Relaxed structures from a DFT study of an adlayer of C6H6 on Mo(321)

They can include metastable forms and reference structures, such as a clean host or a free molecule. Learned potentials proposed many of the starting structures, and made any amorphous part.

A slab (C12H12Mo99), relaxed in rev-vdW-DF2 with the first 45 atoms held:
123
Lattice="13.6343 0 0 -5.9991 12.2436 0 0 0 27.5" pbc="T T F"
Mo 0 0 6
Mo 2.363 1.36 6
Mo 4.727 2.721 6
Mo 7.09 4.081 6
Mo 9.453 5.442 6
Mo -1.818 6.802 6
Mo 0.545 8.162 6
Mo 2.909 9.523 6
Mo 5.272 10.883 6
Mo 9.271 0.291 6.841
Mo 11.635 1.652 6.841
Mo 0.364 3.012 6.841
Mo 2.727 4.373 6.841
Mo 5.09 5.733 6.841
Mo 7.453 7.093 6.841
Mo -3.818 8.454 6.841
Mo -1.454 9.814 6.841
Mo 0.909 11.175 6.841
Mo 4.908 0.583 7.683
Mo 7.272 1.943 7.683
Mo 9.635 3.304 7.683
Mo -1.636 4.664 7.683
Mo 0.727 6.025 7.683
Mo 3.09 7.385 7.683
Mo 5.454 8.745 7.683
Mo 7.817 10.106 7.683
Mo -3.454 11.466 7.683
Mo 0.545 0.875 8.525
Mo 2.909 2.235 8.525
Mo 5.272 3.595 8.525
Mo 7.635 4.956 8.525
Mo 9.998 6.316 8.525
Mo -1.272 7.677 8.525
Mo 1.091 9.037 8.525
Mo 3.454 10.397 8.525
Mo 5.817 11.758 8.525
Mo 9.817 1.166 9.366
Mo 12.18 2.526 9.366
Mo 0.909 3.887 9.366
Mo 3.272 5.247 9.366
Mo 5.636 6.608 9.366
Mo 7.999 7.968 9.366
Mo -3.272 9.328 9.366
Mo -0.909 10.689 9.366
Mo 1.454 12.049 9.366
Mo 3.095 0.113 10.219
Mo 5.461 1.475 10.213
Mo 7.816 2.836 10.216
Mo 10.183 4.199 10.215
Mo -1.079 5.553 10.219
Mo 1.283 6.924 10.211
Mo 3.642 8.28 10.216
Mo 6 9.639 10.215
Mo -5.268 10.997 10.215
Mo 1.113 1.764 11.036
Mo 3.478 3.13 11.045
Mo 12.389 0.416 11.067
Mo 5.832 4.5 11.087
Mo 8.206 5.861 11.066
Mo -3.061 7.217 11.072
Mo -0.689 8.581 11.061
Mo 1.654 9.951 11.086
Mo 4.016 11.304 11.075
Mo 8.01 0.726 11.921
Mo 10.382 2.074 11.899
Mo -0.903 3.408 11.879
Mo 1.474 4.756 11.864
Mo 3.838 6.145 11.93
Mo 6.204 7.521 11.908
Mo 8.557 8.878 11.898
Mo -2.704 10.203 11.881
Mo -0.355 11.595 11.874
Mo 3.66 0.985 12.726
Mo -0.53 6.414 12.746
Mo 1.834 7.787 12.736
Mo 5.981 2.362 12.796
Mo 8.387 3.704 12.783
Mo 10.766 5.055 12.777
Mo 4.197 9.143 12.794
Mo 6.557 10.51 12.775
Mo -4.702 11.882 12.753
Mo -2.594 8.033 13.444
Mo 12.873 1.252 13.458
Mo 1.634 2.68 13.538
Mo 6.371 5.342 13.479
Mo 8.695 6.678 13.482
Mo 2.186 10.8 13.542
Mo 4.521 12.141 13.478
Mo -0.19 9.434 13.613
Mo 3.974 3.926 13.652
Mo 8.576 1.572 14.226
Mo 10.945 2.897 14.248
Mo 1.943 5.747 14.234
Mo 6.741 8.337 14.235
Mo -4.549 9.702 14.223
Mo -2.242 11.045 14.247
Mo 6.162 0.217 14.286
Mo -0.346 4.192 14.301
Mo 4.418 6.951 14.256
C 1.429 9.816 15.644
C 2.813 2.928 15.652
H 2.336 9.206 15.698
C 0.173 9.123 15.824
H 3.097 1.893 15.855
C 1.375 3.242 15.851
C 3.846 3.922 15.88
H 0.167 8.057 16.049
C -1.014 9.893 16.02
C 1.529 11.22 16.012
C 3.435 5.308 16.103
C 1.034 4.641 16.205
C -0.944 11.347 16.233
H 4.817 3.593 16.259
H 2.506 11.591 16.336
H 0.818 2.455 16.371
C 2.076 5.609 16.449
H -1.891 9.355 16.391
C 0.366 11.955 16.421
H 4.216 6.001 16.478
H 0.084 4.821 16.737
H -1.768 11.809 16.792
H 1.838 6.557 16.938
H 6.473 0.581 17.072

A slab (C12H12Mo99), relaxed in rev-vdW-DF2 with the first 45 atoms held:
123
Lattice="13.6343 0 0 -5.9991 12.2436 0 0 0 27.5" pbc="T T F"
Mo 0 0 6
Mo 2.363 1.36 6
Mo 4.727 2.721 6
Mo 7.09 4.081 6
Mo 9.453 5.442 6
Mo -1.818 6.802 6
Mo 0.545 8.162 6
Mo 2.909 9.523 6
Mo 5.272 10.883 6
Mo 9.271 0.291 6.841
Mo 11.635 1.652 6.841
Mo 0.364 3.012 6.841
Mo 2.727 4.373 6.841
Mo 5.09 5.733 6.841
Mo 7.453 7.093 6.841
Mo -3.818 8.454 6.841
Mo -1.454 9.814 6.841
Mo 0.909 11.175 6.841
Mo 4.908 0.583 7.683
Mo 7.272 1.943 7.683
Mo 9.635 3.304 7.683
Mo -1.636 4.664 7.683
Mo 0.727 6.025 7.683
Mo 3.09 7.385 7.683
Mo 5.454 8.745 7.683
Mo 7.817 10.106 7.683
Mo -3.454 11.466 7.683
Mo 0.545 0.875 8.525
Mo 2.909 2.235 8.525
Mo 5.272 3.595 8.525
Mo 7.635 4.956 8.525
Mo 9.998 6.316 8.525
Mo -1.272 7.677 8.525
Mo 1.091 9.037 8.525
Mo 3.454 10.397 8.525
Mo 5.817 11.758 8.525
Mo 9.817 1.166 9.366
Mo 12.18 2.526 9.366
Mo 0.909 3.887 9.366
Mo 3.272 5.247 9.366
Mo 5.636 6.608 9.366
Mo 7.999 7.968 9.366
Mo -3.272 9.328 9.366
Mo -0.909 10.689 9.366
Mo 1.454 12.049 9.366
Mo 3.091 0.118 10.218
Mo 5.459 1.479 10.22
Mo 7.827 2.838 10.221
Mo 10.189 4.201 10.204
Mo -1.088 5.557 10.213
Mo 1.276 6.916 10.211
Mo 3.639 8.274 10.215
Mo 6.009 9.629 10.22
Mo -5.271 11.002 10.214
Mo 12.387 0.41 11.041
Mo 4.029 11.288 11.044
Mo 1.099 1.778 11.089
Mo 3.482 3.139 11.074
Mo 5.844 4.497 11.058
Mo 8.201 5.865 11.084
Mo -3.067 7.228 11.069
Mo -0.7 8.582 11.064
Mo 1.666 9.938 11.069
Mo 8.007 0.682 11.878
Mo 10.387 2.04 11.866
Mo -0.895 3.428 11.93
Mo 1.464 4.799 11.9
Mo 3.839 6.133 11.887
Mo 6.183 7.503 11.871
Mo 8.561 8.886 11.92
Mo -2.696 10.238 11.902
Mo -0.345 11.599 11.902
Mo 8.38 3.674 12.72
Mo 3.648 0.984 12.776
Mo 6.03 2.341 12.764
Mo 10.732 5.086 12.773
Mo -0.52 6.425 12.79
Mo 1.842 7.782 12.767
Mo 4.204 9.175 12.751
Mo 6.556 10.496 12.759
Mo -4.727 11.876 12.792
Mo 1.633 2.625 13.479
Mo 3.95 3.964 13.451
Mo 8.733 6.722 13.543
Mo -2.554 8.06 13.477
Mo -0.208 9.392 13.484
Mo 2.134 10.763 13.466
Mo 4.548 12.223 13.542
Mo 12.892 1.205 13.633
Mo 6.36 5.345 13.595
Mo 6.218 0.175 14.229
Mo 10.849 3.047 14.244
Mo 2.002 5.628 14.247
Mo -4.502 9.731 14.226
Mo -2.166 11.044 14.227
Mo 8.567 1.455 14.292
Mo -0.32 4.244 14.256
Mo 4.292 6.989 14.257
Mo 6.708 8.36 14.277
C 7.976 5.719 15.623
C 11.725 0.259 15.656
H 8.888 5.115 15.663
C 10.279 0.562 15.849
C 6.728 5.012 15.797
C 12.743 1.269 15.872
H 6.019 11.474 15.879
H 6.735 3.945 16.021
C 5.537 5.774 16.001
C 8.073 7.121 16.004
C 12.317 2.652 16.108
C 9.927 1.959 16.21
C 5.6 7.226 16.229
H 0.083 0.952 16.255
H 9.047 7.493 16.336
H 4.662 5.23 16.367
C 6.904 7.845 16.416
H 3.734 12.014 16.373
C 10.956 2.934 16.466
H -0.542 3.349 16.488
H 8.969 2.126 16.732
H 4.771 7.685 16.784
H 10.705 3.881 16.951
H 7.004 8.711 17.073

A slab (C18H18Mo99), relaxed in rev-vdW-DF2 with the first 45 atoms held:
135
Lattice="13.6343 0 0 -5.9991 12.2436 0 0 0 27.5" pbc="T T F"
Mo 0 0 6
Mo 2.363 1.36 6
Mo 4.727 2.721 6
Mo 7.09 4.081 6
Mo 9.453 5.442 6
Mo -1.818 6.802 6
Mo 0.545 8.162 6
Mo 2.909 9.523 6
Mo 5.272 10.883 6
Mo 9.271 0.291 6.841
Mo 11.635 1.652 6.841
Mo 0.364 3.012 6.841
Mo 2.727 4.373 6.841
Mo 5.09 5.733 6.841
Mo 7.453 7.093 6.841
Mo -3.818 8.454 6.841
Mo -1.454 9.814 6.841
Mo 0.909 11.175 6.841
Mo 4.908 0.583 7.683
Mo 7.272 1.943 7.683
Mo 9.635 3.304 7.683
Mo -1.636 4.664 7.683
Mo 0.727 6.025 7.683
Mo 3.09 7.385 7.683
Mo 5.454 8.745 7.683
Mo 7.817 10.106 7.683
Mo -3.454 11.466 7.683
Mo 0.545 0.875 8.525
Mo 2.909 2.235 8.525
Mo 5.272 3.595 8.525
Mo 7.635 4.956 8.525
Mo 9.998 6.316 8.525
Mo -1.272 7.677 8.525
Mo 1.091 9.037 8.525
Mo 3.454 10.397 8.525
Mo 5.817 11.758 8.525
Mo 9.817 1.166 9.366
Mo 12.18 2.526 9.366
Mo 0.909 3.887 9.366
Mo 3.272 5.247 9.366
Mo 5.636 6.608 9.366
Mo 7.999 7.968 9.366
Mo -3.272 9.328 9.366
Mo -0.909 10.689 9.366
Mo 1.454 12.049 9.366
Mo 3.091 0.113 10.213
Mo 5.455 1.474 10.208
Mo 7.816 2.834 10.224
Mo 10.18 4.194 10.213
Mo -1.09 5.556 10.207
Mo 1.271 6.916 10.224
Mo 3.636 8.275 10.213
Mo 6 9.637 10.208
Mo -5.273 10.997 10.224
Mo 12.385 0.412 11.038
Mo 1.108 1.772 11.039
Mo 5.841 4.493 11.038
Mo 8.198 5.854 11.039
Mo -0.704 8.574 11.038
Mo 1.653 9.935 11.039
Mo 3.471 3.133 11.086
Mo -3.073 7.214 11.086
Mo 4.017 11.295 11.086
Mo 8.005 0.703 11.923
Mo 10.374 2.056 11.875
Mo -0.888 3.41 11.871
Mo 1.46 4.784 11.924
Mo 3.829 6.138 11.875
Mo 6.202 7.491 11.871
Mo 8.55 8.865 11.924
Mo -2.715 10.219 11.875
Mo -0.343 11.572 11.871
Mo 3.636 0.983 12.768
Mo 6.02 2.386 12.769
Mo 8.418 3.679 12.761
Mo 10.726 5.064 12.767
Mo -0.525 6.468 12.769
Mo 1.874 7.76 12.762
Mo 4.182 9.145 12.768
Mo 6.566 10.548 12.77
Mo -4.671 11.841 12.762
Mo 12.912 1.338 13.531
Mo 3.991 4.005 13.46
Mo 6.368 5.418 13.53
Mo -2.553 8.086 13.46
Mo -0.177 9.5 13.53
Mo 4.537 12.167 13.46
Mo 1.616 2.559 13.625
Mo 8.705 6.64 13.625
Mo 2.161 10.721 13.625
Mo 6.114 0.333 14.249
Mo -0.432 4.415 14.249
Mo 6.659 8.494 14.249
Mo 8.617 1.507 14.252
Mo 10.954 2.852 14.322
Mo 2.071 5.588 14.253
Mo 4.41 6.932 14.323
Mo -4.472 9.669 14.253
Mo -2.134 11.014 14.323
C 0.473 1.589 15.637
C 7.562 5.66 15.634
C 1.018 9.745 15.635
H 0.762 0.556 15.849
C 12.666 1.904 15.848
H 7.848 4.625 15.842
C 6.123 5.978 15.847
H 1.305 8.71 15.845
C -0.421 10.063 15.848
C 1.5 2.591 15.855
C 8.593 6.658 15.853
C 2.049 10.743 15.854
C 1.084 3.975 16.091
C 8.18 8.043 16.089
C 1.637 12.128 16.088
H 2.475 2.264 16.23
C -1.309 3.296 16.226
H 9.567 6.328 16.229
C 5.785 7.372 16.225
H 3.024 10.414 16.229
C -0.758 11.457 16.226
H 12.113 1.109 16.36
H 5.567 5.184 16.358
H -0.976 9.269 16.36
C 6.284 0.182 16.46
H 8.423 0.579 16.453
C -0.269 4.268 16.462
H 1.869 4.672 16.457
C 6.829 8.339 16.461
H 8.968 8.738 16.455
H 11.379 3.465 16.768
H 4.841 7.541 16.77
H -1.702 11.627 16.771
H 6.045 1.135 16.937
H -0.512 5.221 16.936
H 6.59 9.292 16.94

A slab (C18H18Mo99), relaxed in rev-vdW-DF2 with the first 45 atoms held:
135
Lattice="13.6343 0 0 -5.9991 12.2436 0 0 0 27.5" pbc="T T F"
Mo 0 0 6
Mo 2.363 1.36 6
Mo 4.727 2.721 6
Mo 7.09 4.081 6
Mo 9.453 5.442 6
Mo -1.818 6.802 6
Mo 0.545 8.162 6
Mo 2.909 9.523 6
Mo 5.272 10.883 6
Mo 9.271 0.291 6.841
Mo 11.635 1.652 6.841
Mo 0.364 3.012 6.841
Mo 2.727 4.373 6.841
Mo 5.09 5.733 6.841
Mo 7.453 7.093 6.841
Mo -3.818 8.454 6.841
Mo -1.454 9.814 6.841
Mo 0.909 11.175 6.841
Mo 4.908 0.583 7.683
Mo 7.272 1.943 7.683
Mo 9.635 3.304 7.683
Mo -1.636 4.664 7.683
Mo 0.727 6.025 7.683
Mo 3.09 7.385 7.683
Mo 5.454 8.745 7.683
Mo 7.817 10.106 7.683
Mo -3.454 11.466 7.683
Mo 0.545 0.875 8.525
Mo 2.909 2.235 8.525
Mo 5.272 3.595 8.525
Mo 7.635 4.956 8.525
Mo 9.998 6.316 8.525
Mo -1.272 7.677 8.525
Mo 1.091 9.037 8.525
Mo 3.454 10.397 8.525
Mo 5.817 11.758 8.525
Mo 9.817 1.166 9.366
Mo 12.18 2.526 9.366
Mo 0.909 3.887 9.366
Mo 3.272 5.247 9.366
Mo 5.636 6.608 9.366
Mo 7.999 7.968 9.366
Mo -3.272 9.328 9.366
Mo -0.909 10.689 9.366
Mo 1.454 12.049 9.366
Mo 3.09 0.121 10.224
Mo 5.457 1.471 10.21
Mo 7.818 2.837 10.205
Mo 10.18 4.192 10.22
Mo -1.096 5.558 10.212
Mo 1.272 6.91 10.217
Mo 3.631 8.277 10.224
Mo 6 9.639 10.213
Mo -5.269 11.001 10.211
Mo 8.204 5.854 11.034
Mo -3.071 7.214 11.039
Mo 1.659 9.93 11.038
Mo 4.014 11.296 11.038
Mo 12.379 0.415 11.09
Mo 1.12 1.783 11.062
Mo 3.467 3.144 11.079
Mo 5.841 4.498 11.066
Mo -0.713 8.575 11.089
Mo 8.015 0.689 11.869
Mo 10.362 2.063 11.916
Mo -0.881 3.416 11.885
Mo 1.459 4.795 11.872
Mo 3.818 6.161 11.911
Mo 6.191 7.493 11.867
Mo 8.562 8.849 11.867
Mo -2.721 10.224 11.925
Mo -0.355 11.574 11.876
Mo 10.765 5.047 12.749
Mo 3.686 0.947 12.757
Mo 6.014 2.331 12.758
Mo 8.38 3.747 12.764
Mo -0.545 6.444 12.773
Mo 1.83 7.807 12.787
Mo 4.23 9.125 12.753
Mo 6.543 10.501 12.768
Mo -4.715 11.89 12.77
Mo 12.888 1.263 13.454
Mo 4.004 3.985 13.524
Mo 6.333 5.358 13.457
Mo 8.732 6.779 13.524
Mo -0.192 9.448 13.458
Mo 2.182 10.858 13.535
Mo 1.645 2.635 13.597
Mo -2.572 7.995 13.641
Mo 4.513 12.086 13.621
Mo 10.938 2.88 14.242
Mo 4.421 7.001 14.228
Mo 6.227 0.12 14.326
Mo 8.475 1.697 14.254
Mo -0.403 4.277 14.276
Mo 1.97 5.658 14.285
Mo 6.758 8.283 14.312
Mo -4.61 9.844 14.251
Mo -2.115 11.027 14.257
C 3.297 3.022 15.621
C 9.909 7.007 15.642
C 3.385 11.12 15.636
H 4.209 2.417 15.671
C 2.048 2.316 15.803
H 10.197 5.972 15.844
C 8.468 7.319 15.843
H 3.681 10.09 15.849
C 1.941 11.424 15.847
C -2.698 8.006 15.869
C 4.406 12.129 15.855
H 2.061 1.248 16.025
C 0.858 3.076 16.014
C 3.387 4.428 15.991
C 9.979 1.266 16.1
C -3.115 9.391 16.102
C 7.591 0.571 16.227
C 0.913 4.527 16.245
H -1.724 7.68 16.246
C 8.123 8.712 16.217
H 5.382 11.807 16.233
H 4.362 4.81 16.309
H 7.912 6.522 16.349
H -0.018 2.528 16.372
C 2.22 5.152 16.413
H 1.396 10.625 16.363
C 8.624 1.547 16.471
H 10.755 1.968 16.47
C -4.471 9.683 16.463
H -2.332 10.087 16.473
H 6.643 0.731 16.769
H 0.092 4.975 16.82
H 7.176 8.878 16.759
H 8.372 2.499 16.945
H -4.716 10.631 16.947
H 2.325 6.02 17.067

A slab (C18H18Mo99), relaxed in rev-vdW-DF2 with the first 45 atoms held:
135
Lattice="13.6343 0 0 -5.9991 12.2436 0 0 0 27.5" pbc="T T F"
Mo 0 0 6
Mo 2.363 1.36 6
Mo 4.727 2.721 6
Mo 7.09 4.081 6
Mo 9.453 5.442 6
Mo -1.818 6.802 6
Mo 0.545 8.162 6
Mo 2.909 9.523 6
Mo 5.272 10.883 6
Mo 9.271 0.291 6.841
Mo 11.635 1.652 6.841
Mo 0.364 3.012 6.841
Mo 2.727 4.373 6.841
Mo 5.09 5.733 6.841
Mo 7.453 7.093 6.841
Mo -3.818 8.454 6.841
Mo -1.454 9.814 6.841
Mo 0.909 11.175 6.841
Mo 4.908 0.583 7.683
Mo 7.272 1.943 7.683
Mo 9.635 3.304 7.683
Mo -1.636 4.664 7.683
Mo 0.727 6.025 7.683
Mo 3.09 7.385 7.683
Mo 5.454 8.745 7.683
Mo 7.817 10.106 7.683
Mo -3.454 11.466 7.683
Mo 0.545 0.875 8.525
Mo 2.909 2.235 8.525
Mo 5.272 3.595 8.525
Mo 7.635 4.956 8.525
Mo 9.998 6.316 8.525
Mo -1.272 7.677 8.525
Mo 1.091 9.037 8.525
Mo 3.454 10.397 8.525
Mo 5.817 11.758 8.525
Mo 9.817 1.166 9.366
Mo 12.18 2.526 9.366
Mo 0.909 3.887 9.366
Mo 3.272 5.247 9.366
Mo 5.636 6.608 9.366
Mo 7.999 7.968 9.366
Mo -3.272 9.328 9.366
Mo -0.909 10.689 9.366
Mo 1.454 12.049 9.366
Mo 3.094 0.113 10.211
Mo 5.457 1.48 10.208
Mo 7.817 2.839 10.22
Mo 10.178 4.195 10.21
Mo -1.091 5.551 10.213
Mo 1.269 6.913 10.219
Mo 3.631 8.282 10.212
Mo 6 9.634 10.221
Mo -5.277 11.005 10.223
Mo -0.705 8.57 11.033
Mo 1.651 9.936 11.038
Mo 12.389 0.419 11.06
Mo 1.1 1.783 11.079
Mo 3.477 3.14 11.07
Mo 5.846 4.504 11.057
Mo 8.194 5.865 11.08
Mo -3.07 7.219 11.068
Mo 4.014 11.297 11.093
Mo 7.999 0.701 11.918
Mo 10.387 2.05 11.885
Mo -0.909 3.435 11.87
Mo 1.449 4.799 11.905
Mo 3.845 6.132 11.878
Mo 6.183 7.513 11.871
Mo 8.544 8.879 11.912
Mo -2.721 10.21 11.866
Mo -0.35 11.568 11.866
Mo 8.397 3.675 12.748
Mo 1.851 7.772 12.741
Mo -4.686 11.835 12.749
Mo 3.649 0.967 12.756
Mo 6.007 2.367 12.766
Mo 10.741 5.071 12.76
Mo -0.539 6.449 12.779
Mo 4.175 9.162 12.772
Mo 6.547 10.51 12.787
Mo 3.961 3.981 13.447
Mo 1.632 2.626 13.524
Mo 8.724 6.7 13.534
Mo -2.579 8.081 13.455
Mo -0.183 9.495 13.529
Mo 4.523 12.15 13.451
Mo 12.907 1.27 13.602
Mo 6.372 5.352 13.595
Mo 2.142 10.717 13.638
Mo 8.571 1.513 14.245
Mo 2.02 5.651 14.22
Mo -4.489 9.719 14.233
Mo 6.113 0.323 14.255
Mo 10.872 2.911 14.277
Mo -0.389 4.303 14.287
Mo 4.308 6.984 14.268
Mo 6.694 8.376 14.283
Mo -2.155 10.996 14.313
C 0.921 1.651 15.619
C 8.011 5.767 15.636
C 0.995 9.739 15.643
H 1.829 1.039 15.665
H 8.93 5.173 15.686
C -0.331 0.951 15.809
C 6.771 5.042 15.805
H 1.289 8.707 15.85
C -0.449 10.042 15.842
C 2.017 10.745 15.871
C 12.119 1.719 16.024
C 1.019 3.054 15.991
H 6.796 3.974 16.024
C 5.569 5.785 16.006
C 8.084 7.169 16.016
H 7.31 12.127 16.033
C 1.591 12.125 16.116
C -1.452 3.169 16.249
C 5.608 7.238 16.237
H 2.991 10.422 16.249
C -0.8 11.433 16.219
H 1.998 3.429 16.308
H 9.053 7.56 16.341
H 11.24 1.177 16.387
C -0.141 3.786 16.415
H 4.697 5.228 16.362
C 6.904 7.877 16.422
H -0.999 9.242 16.351
C 6.232 0.164 16.474
H 8.364 0.583 16.489
H 11.365 3.625 16.824
H 4.775 7.678 16.802
H -1.751 11.593 16.756
H 5.978 1.112 16.954
H -0.029 4.654 17.068
H 6.99 8.751 17.071

A slab (C24H24Mo99), relaxed in rev-vdW-DF2 with the first 45 atoms held:
147
Lattice="13.6343 0 0 -5.9991 12.2436 0 0 0 27.5" pbc="T T F"
Mo 0 0 6
Mo 2.363 1.36 6
Mo 4.727 2.721 6
Mo 7.09 4.081 6
Mo 9.453 5.442 6
Mo -1.818 6.802 6
Mo 0.545 8.162 6
Mo 2.909 9.523 6
Mo 5.272 10.883 6
Mo 9.271 0.291 6.841
Mo 11.635 1.652 6.841
Mo 0.364 3.012 6.841
Mo 2.727 4.373 6.841
Mo 5.09 5.733 6.841
Mo 7.453 7.093 6.841
Mo -3.818 8.454 6.841
Mo -1.454 9.814 6.841
Mo 0.909 11.175 6.841
Mo 4.908 0.583 7.683
Mo 7.272 1.943 7.683
Mo 9.635 3.304 7.683
Mo -1.636 4.664 7.683
Mo 0.727 6.025 7.683
Mo 3.09 7.385 7.683
Mo 5.454 8.745 7.683
Mo 7.817 10.106 7.683
Mo -3.454 11.466 7.683
Mo 0.545 0.875 8.525
Mo 2.909 2.235 8.525
Mo 5.272 3.595 8.525
Mo 7.635 4.956 8.525
Mo 9.998 6.316 8.525
Mo -1.272 7.677 8.525
Mo 1.091 9.037 8.525
Mo 3.454 10.397 8.525
Mo 5.817 11.758 8.525
Mo 9.817 1.166 9.366
Mo 12.18 2.526 9.366
Mo 0.909 3.887 9.366
Mo 3.272 5.247 9.366
Mo 5.636 6.608 9.366
Mo 7.999 7.968 9.366
Mo -3.272 9.328 9.366
Mo -0.909 10.689 9.366
Mo 1.454 12.049 9.366
Mo 3.095 0.123 10.206
Mo 5.463 1.476 10.225
Mo 10.177 4.186 10.228
Mo -1.093 5.553 10.209
Mo 1.267 6.921 10.204
Mo 3.633 8.285 10.217
Mo 5.98 9.638 10.235
Mo -5.268 10.991 10.218
Mo 7.818 2.844 10.25
Mo 12.371 0.408 11.05
Mo 1.118 1.769 11.039
Mo 5.841 4.486 11.017
Mo -3.064 7.213 11.044
Mo -0.71 8.581 11.036
Mo 3.482 3.135 11.081
Mo 8.212 5.869 11.07
Mo 1.646 9.932 11.075
Mo 4.024 11.294 11.066
Mo 8.03 0.701 11.858
Mo 10.396 2.049 11.893
Mo -0.875 3.387 11.872
Mo 1.462 4.782 11.902
Mo 3.822 6.144 11.864
Mo 6.184 7.518 11.874
Mo 8.555 8.849 11.86
Mo -2.702 10.203 11.878
Mo -0.361 11.603 11.917
Mo -0.515 6.425 12.734
Mo -4.692 11.851 12.723
Mo 3.637 1.015 12.772
Mo 8.458 3.735 12.841
Mo 10.796 5.087 12.751
Mo 1.813 7.786 12.757
Mo 6.632 10.5 12.763
Mo 6.05 2.353 12.861
Mo 4.162 9.118 12.854
Mo 12.943 1.357 13.545
Mo 3.971 4.03 13.464
Mo 6.369 5.38 13.457
Mo 8.72 6.719 13.492
Mo 2.137 10.869 13.475
Mo -2.542 8.14 13.552
Mo -0.188 9.36 13.64
Mo 4.615 12.072 13.566
Mo 1.649 2.579 13.65
Mo 8.624 1.504 14.244
Mo 2.039 5.612 14.246
Mo 6.17 0.09 14.295
Mo 10.97 2.877 14.318
Mo -0.398 4.397 14.263
Mo 4.32 6.978 14.276
Mo 6.781 8.395 14.286
Mo -4.456 9.648 14.293
Mo -2.214 11.233 14.275
C 5.749 3.598 15.047
C 7.892 4.835 15.104
C 3.718 10.343 15.184
C 6.479 2.299 15.336
C 8.63 3.538 15.387
C 3.904 8.89 15.379
H 4.703 3.558 15.466
C 6.46 4.825 15.489
H 8.466 5.707 15.525
H 2.676 10.671 15.498
C 0.506 1.577 15.64
C -1.355 8.412 15.642
H 2.955 8.404 15.676
C 4.754 11.233 15.7
H 0.786 0.538 15.843
H 5.804 1.62 15.911
C -0.924 1.918 15.872
C 1.556 2.559 15.865
H 9.568 3.755 15.946
H -1.061 7.385 15.87
C -2.804 8.711 15.857
C -0.339 9.423 15.88
C 7.816 2.448 15.952
C 5.128 8.352 16.008
C 1.16 3.949 16.093
C 5.999 10.678 16.108
C -0.773 10.801 16.143
H 2.521 2.216 16.248
H 4.449 12.183 16.158
C -1.242 3.31 16.264
H 0.62 9.098 16.298
C 6.207 9.295 16.294
C -3.158 10.095 16.253
H 12.153 1.143 16.407
H 1.957 4.642 16.436
H 6.102 5.38 16.363
H -3.339 7.908 16.377
C -0.183 4.27 16.472
C -2.137 11.073 16.511
H 6.782 11.357 16.456
H 0.001 11.479 16.558
H 5.002 7.538 16.741
H -4.115 10.249 16.78
H 8.031 2.034 16.943
H 11.494 3.473 16.871
H -0.399 5.214 16.979
H 7.022 8.981 16.955
H -2.397 12.012 17.006
